Relaxed structures: P-4m2 AlGaAs2(100) [zincblende (110)] on Fm-3m PbSe(100)

5 cells of AlGaAs2(100) on 6 of PbSe(100), with [02-1] along [01-3]; the film is strained by +2.8% and −2.7% in the plane and −0.5% along its normal. The learned potential PET-MAD placed the film on the substrate, for up to three pairs of terminations. DFT then relaxed up to 6 Å on each side of the interface, with the rest of the substrate held and the rest of the film rigid, and the same atoms of each slab alone.

The interface (30 Al, 60 As, 30 Ga, 48 Pb and 48 Se atoms), relaxed in r2SCAN+rVV10:
216
Lattice="4.3452 8.6904 0 -8.6904 8.6904 0 0 0 60.48" pbc="T T F"
Se -0.003 4.338 6.927
Pb -2.178 6.516 6.948
Pb 2.167 6.516 6.948
Se -4.348 8.683 6.927
Se -0.003 8.683 6.927
Pb -6.523 10.861 6.948
Pb -2.178 10.861 6.948
Pb 2.168 10.861 6.948
Se -4.348 13.028 6.927
Se -0.003 13.028 6.927
Pb -2.178 15.206 6.948
Se -4.348 17.373 6.927
Pb -0.003 4.345 9.825
Se -2.177 6.514 9.832
Se 2.168 6.514 9.832
Pb -4.349 8.69 9.825
Pb -0.004 8.69 9.825
Pb 4.342 8.69 9.825
Se -6.522 10.859 9.832
Se -2.177 10.859 9.832
Se 2.168 10.859 9.832
Pb -4.349 13.035 9.825
Pb -0.004 13.035 9.825
Se -2.177 15.204 9.832
Se 0 0 13.034
Pb -2.173 2.173 13.034
Se -4.345 4.345 13.034
Se 0 4.345 13.034
Pb -6.518 6.518 13.034
Pb -2.173 6.518 13.034
Pb 2.173 6.518 13.034
Se -4.345 8.69 13.034
Se 0 8.69 13.034
Pb -6.518 10.863 13.034
Pb -2.173 10.863 13.034
Se -4.345 13.036 13.034
Pb 0 0 16.106
Se -2.173 2.173 16.106
Pb -4.345 4.345 16.106
Pb 0 4.345 16.106
Se -6.518 6.518 16.106
Se -2.173 6.518 16.106
Se 2.173 6.518 16.106
Pb -4.345 8.69 16.106
Pb 0 8.69 16.106
Se -6.518 10.863 16.106
Se -2.173 10.863 16.106
Pb -4.345 13.036 16.106
Se 0 0 19.179
Pb -2.173 2.173 19.179
Se -4.345 4.345 19.179
Se 0 4.345 19.179
Pb -6.518 6.518 19.179
Pb -2.173 6.518 19.179
Pb 2.173 6.518 19.179
Se -4.345 8.69 19.179
Se 0 8.69 19.179
Pb -6.518 10.863 19.179
Pb -2.173 10.863 19.179
Se -4.345 13.036 19.179
Pb 0 0 22.252
Se -2.173 2.173 22.252
Pb -4.345 4.345 22.252
Pb 0 4.345 22.252
Se -6.518 6.518 22.252
Se -2.173 6.518 22.252
Se 2.173 6.518 22.252
Pb -4.345 8.69 22.252
Pb 0 8.69 22.252
Se -6.518 10.863 22.252
Se -2.173 10.863 22.252
Pb -4.345 13.036 22.252
Pb -2.137 6.522 25.23
Pb 2.099 6.501 25.197
Se -8.604 8.692 25.235
Pb -2.268 10.85 25.238
Pb -6.486 10.855 25.201
Se 0.035 4.383 25.282
Se -4.317 8.712 25.256
Se 0.002 8.663 25.25
Pb 2.138 10.835 25.349
Se -4.341 13.021 25.256
Pb -2.179 15.115 25.361
Se -4.261 4.328 25.524
Pb 3.877 8.442 28.125
Se 2.132 10.694 28.174
Se -2.166 14.827 28.215
Pb 0.044 12.929 28.556
Pb 0.136 4.237 28.683
Pb -4.812 8.457 28.673
Pb -0.527 9.169 28.783
Pb -4.659 13.651 28.958
Se 1.309 7.144 29.186
Se -3.431 11.195 29.23
Se -2.149 6.021 29.313
Se -7.181 10.001 29.413
As -2.294 2.827 31.37
Al -7.28 8.622 31.443
As -4.201 15.162 31.363
As 1 4.603 31.456
Al 2.061 6.763 31.503
As -4.91 8.185 31.505
As -1.364 9.726 31.512
Al -3.726 10.325 31.485
Al -1.416 5.069 31.551
Al -0.198 11.744 32.012
As -8.075 9.834 33.426
As -4.575 11.663 33.364
Ga -7.012 12.004 33.401
As -1.15 13.43 33.438
Ga -3.571 13.873 33.379
As -1.962 6.399 33.503
Ga -4.315 6.881 33.465
As 1.549 8.138 33.462
Ga -0.819 8.528 33.543
Ga 2.579 10.351 33.454
As 1.099 4.637 35.412
Al 2.171 6.834 35.44
As -5.007 8.165 35.436
Al -7.408 8.591 35.43
As -1.541 9.894 35.443
Al -3.94 10.368 35.392
Al -0.466 12.087 35.436
As -4.126 15.093 35.435
As -2.412 2.923 35.452
Al -1.299 5.087 35.457
As -1.963 6.407 37.421
Ga -4.362 6.856 37.421
As 1.514 8.145 37.421
Ga -0.886 8.594 37.421
As -8.046 9.883 37.421
Ga 2.59 10.332 37.421
As -4.57 11.621 37.421
Ga -6.969 12.07 37.421
As -1.094 13.359 37.421
Ga -3.493 13.809 37.421
As -2.406 2.929 39.409
As 1.07 4.667 39.409
Al -1.327 5.116 39.41
Al 2.15 6.854 39.41
As -5.013 8.143 39.409
Al -7.41 8.592 39.41
As -1.537 9.881 39.409
Al -3.934 10.331 39.41
Al -0.458 12.069 39.41
As -4.144 15.095 39.409
As -1.963 6.407 41.398
Ga -4.362 6.856 41.398
As 1.514 8.145 41.398
Ga -0.886 8.594 41.398
As -8.046 9.883 41.398
Ga 2.59 10.332 41.398
As -4.57 11.621 41.398
Ga -6.969 12.07 41.398
As -1.094 13.359 41.398
Ga -3.493 13.809 41.398
As -2.406 2.929 43.386
As 1.07 4.667 43.386
Al -1.327 5.116 43.386
Al 2.15 6.854 43.386
As -5.013 8.143 43.386
Al -7.41 8.592 43.386
As -1.537 9.881 43.386
Al -3.934 10.331 43.386
Al -0.458 12.069 43.386
As -4.144 15.095 43.386
As -1.963 6.407 45.374
Ga -4.362 6.856 45.375
As 1.514 8.145 45.374
Ga -0.886 8.594 45.375
As -8.046 9.883 45.374
Ga 2.59 10.332 45.375
As -4.57 11.621 45.374
Ga -6.969 12.07 45.375
As -1.094 13.359 45.374
Ga -3.493 13.809 45.375
As -2.406 2.929 47.362
As 1.07 4.667 47.362
Al -1.327 5.116 47.363
Al 2.15 6.854 47.363
As -5.013 8.143 47.362
Al -7.41 8.592 47.363
As -1.537 9.881 47.362
Al -3.934 10.331 47.363
Al -0.458 12.069 47.363
As -4.144 15.095 47.362
Ga -4.357 6.839 49.33
Ga -0.881 8.577 49.33
Ga 2.595 10.315 49.33
Ga -6.964 12.053 49.33
Ga -3.488 13.791 49.33
As -1.952 6.375 49.371
As 1.524 8.113 49.371
As -8.035 9.851 49.371
As -4.559 11.589 49.371
As -1.083 13.327 49.371
As -2.411 2.943 51.316
As 1.065 4.681 51.316
As -5.018 8.157 51.316
As -1.542 9.896 51.316
As -4.149 15.11 51.316
Al -1.332 5.131 51.436
Al 2.145 6.869 51.436
Al -7.415 8.607 51.436
Al -3.939 10.345 51.436
Al -0.463 12.083 51.436
Ga -4.179 6.482 52.841
Ga -0.703 8.22 52.841
Ga 2.773 9.958 52.841
Ga -6.786 11.696 52.841
Ga -3.31 13.434 52.841
As -1.901 6.271 53.546
As 1.575 8.009 53.546
As -7.985 9.747 53.546
As -4.508 11.485 53.546
As -1.032 13.223 53.546

The strained slab of P-4m2 AlGaAs2(100) [zincblende (110)] alone (30 Al, 60 As and 30 Ga atoms), relaxed in r2SCAN+rVV10:
120
Lattice="4.3452 8.6904 0 -8.6904 8.6904 0 0 0 35.84" pbc="T T F"
As -2.318 2.77 6.758
As 1.158 4.508 6.758
As -4.925 7.984 6.758
As -1.449 9.722 6.758
As -4.056 14.936 6.758
Al -1.126 4.732 7.441
Al 2.35 6.47 7.441
Al -7.21 8.208 7.441
Al -3.733 9.946 7.441
Al -0.257 11.684 7.441
Ga -4.365 6.866 8.887
Ga -0.889 8.604 8.887
Ga 2.587 10.342 8.887
Ga -6.972 12.081 8.887
Ga -3.496 13.819 8.887
As -1.964 6.408 8.975
As 1.512 8.146 8.975
As -8.047 9.884 8.975
As -4.571 11.623 8.975
As -1.095 13.361 8.975
As -2.383 2.902 10.942
As 1.093 4.64 10.942
As -4.99 8.116 10.942
As -1.514 9.854 10.942
As -4.121 15.068 10.942
Al -1.311 5.102 10.973
Al 2.166 6.841 10.973
Al -7.394 8.579 10.973
Al -3.918 10.317 10.973
Al -0.442 12.055 10.973
As -1.956 6.396 12.949
Ga -4.356 6.846 12.949
As 1.52 8.134 12.949
Ga -0.879 8.584 12.949
As -8.039 9.872 12.949
Ga 2.597 10.322 12.949
As -4.563 11.61 12.949
Ga -6.963 12.06 12.949
As -1.087 13.348 12.949
Ga -3.487 13.798 12.949
As -2.399 2.918 14.937
As 1.077 4.656 14.937
Al -1.32 5.106 14.937
Al 2.156 6.844 14.937
As -5.006 8.132 14.937
Al -7.403 8.582 14.937
As -1.53 9.87 14.937
Al -3.927 10.32 14.937
Al -0.451 12.058 14.937
As -4.137 15.085 14.937
As -1.956 6.396 16.925
Ga -4.356 6.846 16.925
As 1.52 8.134 16.925
Ga -0.879 8.584 16.925
As -8.039 9.872 16.925
Ga 2.597 10.322 16.925
As -4.563 11.61 16.925
Ga -6.963 12.06 16.925
As -1.087 13.348 16.925
Ga -3.487 13.798 16.925
As -2.399 2.918 18.913
As 1.077 4.656 18.913
Al -1.32 5.106 18.914
Al 2.156 6.844 18.914
As -5.006 8.132 18.913
Al -7.403 8.582 18.914
As -1.53 9.87 18.913
Al -3.927 10.32 18.914
Al -0.451 12.058 18.914
As -4.137 15.085 18.913
As -1.956 6.396 20.902
Ga -4.356 6.846 20.902
As 1.52 8.134 20.902
Ga -0.879 8.584 20.902
As -8.039 9.872 20.902
Ga 2.597 10.322 20.902
As -4.563 11.61 20.902
Ga -6.963 12.06 20.902
As -1.087 13.348 20.902
Ga -3.487 13.798 20.902
As -2.399 2.918 22.89
As 1.077 4.656 22.89
Al -1.32 5.106 22.891
Al 2.156 6.844 22.891
As -5.006 8.132 22.89
Al -7.403 8.582 22.891
As -1.53 9.87 22.89
Al -3.927 10.32 22.891
Al -0.451 12.058 22.891
As -4.137 15.085 22.89
As -1.945 6.364 24.899
Ga -4.35 6.828 24.857
As 1.531 8.102 24.899
Ga -0.874 8.566 24.857
As -8.028 9.84 24.899
Ga 2.602 10.304 24.857
As -4.552 11.578 24.899
Ga -6.957 12.042 24.857
As -1.076 13.317 24.899
Ga -3.481 13.78 24.857
As -2.405 2.933 26.844
As 1.071 4.671 26.844
As -5.012 8.147 26.844
As -1.536 9.885 26.844
As -4.143 15.099 26.844
Al -1.325 5.12 26.963
Al 2.151 6.858 26.963
Al -7.408 8.597 26.963
Al -3.932 10.335 26.963
Al -0.456 12.073 26.963
Ga -4.173 6.472 28.368
Ga -0.696 8.21 28.368
Ga 2.78 9.948 28.368
Ga -6.78 11.686 28.368
Ga -3.304 13.424 28.368
As -1.895 6.26 29.074
As 1.581 7.998 29.074
As -7.978 9.736 29.074
As -4.502 11.474 29.074
As -1.026 13.212 29.074

The interface (30 Al, 60 As, 30 Ga, 48 Pb and 48 Se atoms), relaxed in r2SCAN+rVV10:
216
Lattice="4.3452 8.6904 0 -8.6904 8.6904 0 0 0 60.48" pbc="T T F"
Se -0.003 4.338 6.836
Se -4.348 8.683 6.836
Se -0.003 8.683 6.836
Se -4.348 13.028 6.836
Se -0.003 13.028 6.836
Se -4.348 17.373 6.836
Pb -2.178 6.516 6.857
Pb 2.167 6.516 6.857
Pb -6.523 10.861 6.857
Pb -2.178 10.861 6.857
Pb 2.168 10.861 6.857
Pb -2.178 15.206 6.857
Pb -0.003 4.345 9.734
Se -2.177 6.514 9.741
Se 2.168 6.514 9.741
Pb -4.349 8.69 9.734
Pb -0.004 8.69 9.734
Pb 4.342 8.69 9.734
Se -6.522 10.859 9.741
Se -2.177 10.859 9.741
Se 2.168 10.859 9.741
Pb -4.349 13.035 9.734
Pb -0.004 13.035 9.734
Se -2.177 15.204 9.741
Se 0 0 12.943
Pb -2.173 2.173 12.943
Se -4.345 4.345 12.943
Se 0 4.345 12.943
Pb -6.518 6.518 12.943
Pb -2.173 6.518 12.943
Pb 2.173 6.518 12.943
Se -4.345 8.69 12.943
Se 0 8.69 12.943
Pb -6.518 10.863 12.943
Pb -2.173 10.863 12.943
Se -4.345 13.036 12.943
Pb 0 0 16.015
Se -2.173 2.173 16.015
Pb -4.345 4.345 16.015
Pb 0 4.345 16.015
Se -6.518 6.518 16.015
Se -2.173 6.518 16.015
Se 2.173 6.518 16.015
Pb -4.345 8.69 16.015
Pb 0 8.69 16.015
Se -6.518 10.863 16.015
Se -2.173 10.863 16.015
Pb -4.345 13.036 16.015
Se 0 0 19.088
Pb -2.173 2.173 19.088
Se -4.345 4.345 19.088
Se 0 4.345 19.088
Pb -6.518 6.518 19.088
Pb -2.173 6.518 19.088
Pb 2.173 6.518 19.088
Se -4.345 8.69 19.088
Se 0 8.69 19.088
Pb -6.518 10.863 19.088
Pb -2.173 10.863 19.088
Se -4.345 13.036 19.088
Pb 0 0 22.16
Se -2.173 2.173 22.16
Pb -4.345 4.345 22.16
Pb 0 4.345 22.16
Se -6.518 6.518 22.16
Se -2.173 6.518 22.16
Se 2.173 6.518 22.16
Pb -4.345 8.69 22.16
Pb 0 8.69 22.16
Se -6.518 10.863 22.16
Se -2.173 10.863 22.16
Pb -4.345 13.036 22.16
Pb 2.164 10.849 25.143
Se -0.016 0.019 25.264
Pb -2.2 6.527 25.291
Pb 2.212 6.516 25.324
Se -4.365 8.72 25.349
Se 0.061 8.693 25.282
Pb -6.551 10.867 25.304
Se -4.313 13.012 25.321
Se -4.331 4.336 25.376
Se -0.043 4.35 25.368
Pb -6.516 6.528 25.372
Pb -2.122 10.86 25.357
Se -2.173 6.593 28.124
Se 2.22 6.451 28.224
Se -6.57 10.9 28.187
Pb -4.341 12.995 28.231
Pb -0.01 4.478 28.289
Se -6.569 6.611 28.339
Pb 0.025 8.611 28.284
Pb -4.369 8.749 28.256
Se -2.132 10.836 28.284
Pb -8.615 8.725 28.397
Pb -0.096 13 28.484
Se 2.037 10.946 29.106
As 1.058 7.89 31.322
As -4.91 11.297 31.329
As 0.247 0.861 31.387
As -2.369 6.104 31.388
Ga 2.197 10.063 31.448
As -1.467 13.091 31.385
Ga -7.22 11.522 31.939
Ga -3.764 13.277 32.026
Ga -4.63 6.359 32.075
Ga -1.191 8.075 32.051
Al 1.668 6.713 33.395
As 1.529 11.414 33.431
As 0.618 4.501 33.486
Al -1.801 4.931 33.471
Al -7.872 8.427 33.469
Al -4.374 10.194 33.478
Al -0.848 11.897 33.453
As -4.617 14.94 33.534
As -5.472 8.017 33.578
As -1.992 9.746 33.572
As 0.192 1.009 35.491
Ga 1.267 3.206 35.504
As -2.394 6.212 35.502
Ga -4.791 6.665 35.538
As 1.084 7.947 35.47
Ga -1.313 8.402 35.534
Ga 2.135 10.16 35.465
As -5.024 11.443 35.5
As -1.53 13.166 35.477
Ga -3.935 13.624 35.524
As 0.631 4.492 37.488
Al -1.766 4.941 37.488
Al 1.71 6.679 37.488
As -5.452 7.968 37.488
Al -7.849 8.417 37.488
As -1.976 9.706 37.488
Al -4.373 10.155 37.488
As 1.5 11.444 37.488
Al -0.897 11.894 37.488
As -4.583 14.92 37.488
As 0.205 1.017 39.476
Ga 1.282 3.205 39.477
As -2.402 6.232 39.476
Ga -4.801 6.681 39.477
As 1.074 7.97 39.476
Ga -1.325 8.419 39.477
Ga 2.151 10.157 39.477
As -5.009 11.446 39.476
As -1.533 13.184 39.476
Ga -3.933 13.633 39.477
As 0.631 4.492 41.465
Al -1.766 4.941 41.465
Al 1.71 6.679 41.465
As -5.452 7.968 41.465
Al -7.849 8.417 41.465
As -1.976 9.706 41.465
Al -4.373 10.155 41.465
As 1.5 11.444 41.465
Al -0.897 11.894 41.465
As -4.583 14.92 41.465
As 0.205 1.017 43.453
Ga 1.282 3.205 43.453
As -2.402 6.232 43.453
Ga -4.801 6.681 43.453
As 1.074 7.97 43.453
Ga -1.325 8.419 43.453
Ga 2.151 10.157 43.453
As -5.009 11.446 43.453
As -1.533 13.184 43.453
Ga -3.933 13.633 43.453
As 0.631 4.492 45.441
Al -1.766 4.941 45.442
Al 1.71 6.679 45.442
As -5.452 7.968 45.441
Al -7.849 8.417 45.442
As -1.976 9.706 45.441
Al -4.373 10.155 45.442
As 1.5 11.444 45.441
Al -0.897 11.894 45.442
As -4.583 14.92 45.441
As 0.205 1.017 47.43
Ga 1.282 3.205 47.43
As -2.402 6.232 47.43
Ga -4.801 6.681 47.43
As 1.074 7.97 47.43
Ga -1.325 8.419 47.43
Ga 2.151 10.157 47.43
As -5.009 11.446 47.43
As -1.533 13.184 47.43
Ga -3.933 13.633 47.43
As 0.644 4.481 49.427
Al -1.757 4.938 49.406
Al 1.719 6.676 49.406
As -5.439 7.957 49.427
Al -7.84 8.414 49.406
As -1.963 9.695 49.427
Al -4.364 10.152 49.406
As 1.513 11.433 49.427
Al -0.888 11.89 49.406
As -4.57 14.909 49.427
As 0.198 1.03 51.395
As -2.409 6.244 51.395
As 1.067 7.982 51.395
As -5.016 11.458 51.395
As -1.54 13.196 51.395
Ga 1.271 3.228 51.485
Ga -4.812 6.704 51.485
Ga -1.336 8.442 51.485
Ga 2.14 10.18 51.485
Ga -3.943 13.656 51.485
Al -1.578 4.577 52.944
Al 1.898 6.315 52.944
Al -7.661 8.053 52.944
Al -4.185 9.791 52.944
Al -0.709 11.529 52.944
As 0.709 4.347 53.613
As -5.374 7.823 53.613
As -1.898 9.561 53.613
As 1.578 11.299 53.613
As -4.505 14.775 53.613

The strained slab of P-4m2 AlGaAs2(100) [zincblende (110)] alone (30 Al, 60 As and 30 Ga atoms), relaxed in r2SCAN+rVV10:
120
Lattice="4.3452 8.6904 0 -8.6904 8.6904 0 0 0 35.84" pbc="T T F"
As 0.268 0.889 6.767
As -2.339 6.104 6.767
As 1.137 7.841 6.767
As -4.946 11.318 6.767
As -1.47 13.056 6.767
Ga -4.616 6.313 7.475
Ga -1.14 8.051 7.475
Ga 2.336 9.789 7.476
Ga -7.223 11.527 7.476
Ga -3.747 13.266 7.476
Al -1.769 4.965 8.879
Al 1.707 6.703 8.879
Al -7.852 8.441 8.879
Al -4.376 10.179 8.879
Al -0.9 11.917 8.879
As 0.628 4.514 8.993
As -5.454 7.991 8.993
As -1.978 9.728 8.993
As 1.498 11.467 8.993
As -4.586 14.943 8.993
As 0.213 0.999 10.937
As -2.394 6.213 10.937
As 1.082 7.951 10.937
As -5.002 11.428 10.937
As -1.525 13.165 10.937
Ga 1.287 3.197 10.981
Ga -4.796 6.673 10.981
Ga -1.32 8.411 10.981
Ga 2.157 10.149 10.981
Ga -3.927 13.625 10.981
As 0.635 4.497 12.947
Al -1.762 4.946 12.948
Al 1.714 6.685 12.948
As -5.448 7.973 12.947
Al -7.845 8.422 12.948
As -1.972 9.711 12.947
Al -4.369 10.161 12.948
As 1.504 11.449 12.947
Al -0.893 11.899 12.948
As -4.579 14.925 12.947
As 0.209 1.022 14.936
Ga 1.286 3.21 14.936
As -2.398 6.237 14.936
Ga -4.798 6.686 14.936
As 1.078 7.975 14.936
Ga -1.321 8.424 14.936
Ga 2.155 10.162 14.936
As -5.005 11.451 14.936
As -1.529 13.189 14.936
Ga -3.929 13.639 14.936
As 0.635 4.497 16.924
Al -1.762 4.946 16.925
Al 1.714 6.685 16.925
As -5.448 7.973 16.924
Al -7.845 8.422 16.925
As -1.972 9.711 16.924
Al -4.369 10.161 16.925
As 1.504 11.449 16.924
Al -0.893 11.899 16.925
As -4.579 14.925 16.924
As 0.209 1.022 18.912
Ga 1.286 3.21 18.913
As -2.398 6.237 18.912
Ga -4.798 6.686 18.913
As 1.078 7.975 18.912
Ga -1.321 8.424 18.913
Ga 2.155 10.162 18.913
As -5.005 11.451 18.912
As -1.529 13.189 18.912
Ga -3.929 13.639 18.913
As 0.635 4.497 20.901
Al -1.762 4.946 20.901
Al 1.714 6.685 20.901
As -5.448 7.973 20.901
Al -7.845 8.422 20.901
As -1.972 9.711 20.901
Al -4.369 10.161 20.901
As 1.504 11.449 20.901
Al -0.893 11.899 20.901
As -4.579 14.925 20.901
As 0.209 1.022 22.889
Ga 1.286 3.21 22.889
As -2.398 6.237 22.889
Ga -4.798 6.686 22.889
As 1.078 7.975 22.889
Ga -1.321 8.424 22.889
Ga 2.155 10.162 22.889
As -5.005 11.451 22.889
As -1.529 13.189 22.889
Ga -3.929 13.639 22.889
As 0.648 4.486 24.886
Al -1.753 4.943 24.866
Al 1.723 6.681 24.866
As -5.435 7.962 24.886
Al -7.836 8.419 24.866
As -1.959 9.7 24.886
Al -4.36 10.157 24.866
As 1.517 11.438 24.886
Al -0.884 11.895 24.866
As -4.566 14.914 24.886
As 0.202 1.035 26.854
Ga 1.275 3.233 26.944
As -2.405 6.249 26.854
Ga -4.808 6.709 26.944
As 1.071 7.987 26.854
Ga -1.332 8.447 26.944
Ga 2.144 10.185 26.944
As -5.012 11.463 26.854
As -1.536 13.201 26.854
Ga -3.939 13.662 26.944
Al -1.574 4.582 28.403
Al 1.902 6.32 28.403
Al -7.657 8.058 28.403
Al -4.181 9.796 28.403
Al -0.705 11.534 28.403
As 0.713 4.352 29.072
As -5.37 7.828 29.072
As -1.894 9.566 29.072
As 1.582 11.304 29.072
As -4.501 14.78 29.072
